Relaxed structures from a DFT study of a free-standing (001) film of 8 cation layers cut from monoclinic (P21/c) ZrO2; in-plane lattice relaxed, with areas as cut, bare

They can include metastable forms, forms that only their symmetry keeps from distorting, and reference structures, such as a clean host or a free molecule. Many lattices were held, and may come from another functional. Learned potentials proposed many of the starting structures, and made any amorphous part.

A film (32 O and 16 Zr atoms), relaxed in r2SCAN+rVV10 with the lattice free:
48
Lattice="5.1246 -0.1173 0 -0.1197 5.1286 0 0 0 34.7" pbc="T T F"
O 3.974 1.288 6.989
O 1.196 3.962 7.176
Zr 2.741 0.075 7.94
Zr 0.014 2.658 8.105
O 1.462 1.378 8.719
O 3.601 3.711 9.014
O 3.905 1.122 9.616
O 0.89 3.614 9.934
Zr 2.448 2.321 10.491
Zr 4.718 4.807 10.811
O 1.207 1.051 11.398
O 3.166 3.783 11.797
O 3.629 1.235 12.209
O 0.464 4.053 12.62
Zr 2.123 0.169 13.174
Zr 4.35 2.667 13.55
O 0.811 1.499 14.021
O 2.79 3.793 14.491
O 3.213 1.192 14.868
O 0.065 3.604 15.35
Zr 1.664 2.321 15.811
Zr 3.876 4.826 16.194
O 0.427 1.035 16.713
O 2.34 3.774 17.189
O 2.844 1.229 17.511
O 4.756 3.969 17.987
Zr 1.307 0.177 18.506
Zr 3.519 2.682 18.889
O -0.006 1.516 19.35
O 1.97 3.812 19.832
O 2.393 1.211 20.209
O 4.372 3.505 20.679
Zr 0.833 2.337 21.15
Zr 3.061 4.835 21.526
O 4.719 0.952 22.08
O 1.554 3.77 22.491
O 2.017 1.223 22.903
O 3.976 3.955 23.302
Zr 0.464 0.2 23.889
Zr 2.734 2.685 24.209
O 4.291 1.392 24.766
O 1.276 3.884 25.084
O 1.58 1.295 25.686
O 3.719 3.628 25.981
Zr 0.042 2.465 26.595
Zr 2.44 4.931 26.76
O 3.985 1.044 27.524
O 1.207 3.718 27.711
